Relaxed crystal structures

V5Ni2Si (Pmm2), relaxed in r2SCAN:
{"group": "Pmm2", "cell": {"a": 4.559, "b": 4.56, "c": 4.703}, "sites": [["Si", "1a", 0, 0, 0], ["Ni", "1d", 0.5, 0.5, 0.487], ["Ni", "1b", 0, 0.5, 0.2363], ["V", "1b", 0, 0.5, 0.7318], ["V", "2e", 0.2503, 0, 0.5096], ["V", "2h", 0.5, 0.2511, 0.0076]]}

Zr5Ni2Sb (I4/mcm), relaxed in r2SCAN:
{"group": "I4/mcm", "cell": {"a": 7.139, "c": 12.532}, "sites": [["Zr", "4c", 0, 0, 0], ["Zr", "16l", 0.157, 0.657, 0.1363], ["Sb", "4a", 0, 0, 0.25], ["Ni", "8h", 0.3749, 0.8749, 0]]}

V5Ni2Ge (Pmm2), relaxed in r2SCAN:
{"group": "Pmm2", "cell": {"a": 4.58, "b": 4.606, "c": 4.734}, "sites": [["Ge", "1a", 0, 0, 0], ["Ni", "1d", 0.5, 0.5, 0.4858], ["Ni", "1b", 0, 0.5, 0.2397], ["V", "1b", 0, 0.5, 0.7302], ["V", "2e", 0.2546, 0, 0.5075], ["V", "2h", 0.5, 0.2549, 0.0059]]}

V5Ni2Ru (P-4m2), relaxed in r2SCAN:
{"group": "P-4m2", "cell": {"a": 4.622, "c": 4.683}, "sites": [["Ru", "1a", 0, 0, 0], ["V", "1d", 0, 0, 0.5], ["Ni", "2g", 0, 0.5, 0.7343], ["V", "4k", 0.2522, 0.5, 0.2418]]}

V5MoNi2 (P-4m2), relaxed in r2SCAN:
{"group": "P-4m2", "cell": {"a": 4.67, "c": 4.697}, "sites": [["Mo", "1a", 0, 0, 0], ["V", "1d", 0, 0, 0.5], ["Ni", "2g", 0, 0.5, 0.737], ["V", "4k", 0.2531, 0.5, 0.2482]]}

V5Ni2Rh (P-4m2), relaxed in r2SCAN:
{"group": "P-4m2", "cell": {"a": 4.612, "c": 4.72}, "sites": [["Rh", "1a", 0, 0, 0], ["V", "1d", 0, 0, 0.5], ["Ni", "2g", 0, 0.5, 0.7342], ["V", "4k", 0.2543, 0.5, 0.2425]]}

V5TcNi2 (P-4m2), relaxed in r2SCAN:
{"group": "P-4m2", "cell": {"a": 4.643, "c": 4.674}, "sites": [["Tc", "1a", 0, 0, 0], ["V", "1d", 0, 0, 0.5], ["Ni", "2g", 0, 0.5, 0.7346], ["V", "4k", 0.2523, 0.5, 0.244]]}

V5Ni2Ru (Pmm2), relaxed in r2SCAN:
{"group": "Pmm2", "cell": {"a": 4.594, "b": 4.609, "c": 4.752}, "sites": [["Ru", "1a", 0, 0, 0], ["Ni", "1d", 0.5, 0.5, 0.514], ["Ni", "1b", 0, 0.5, 0.2671], ["V", "1b", 0, 0.5, 0.7567], ["V", "2e", 0.2551, 0, 0.5039], ["V", "2h", 0.5, 0.2523, 0.0195]]}

V5Ni2Ru (P4/mmm), relaxed in r2SCAN:
{"group": "P4/mmm", "cell": {"a": 2.972, "c": 11.558}, "sites": [["Ru", "1a", 0, 0, 0], ["V", "2h", 0.5, 0.5, 0.1314], ["V", "2g", 0, 0, 0.258], ["Ni", "2h", 0.5, 0.5, 0.3786], ["V", "1b", 0, 0, 0.5]]}
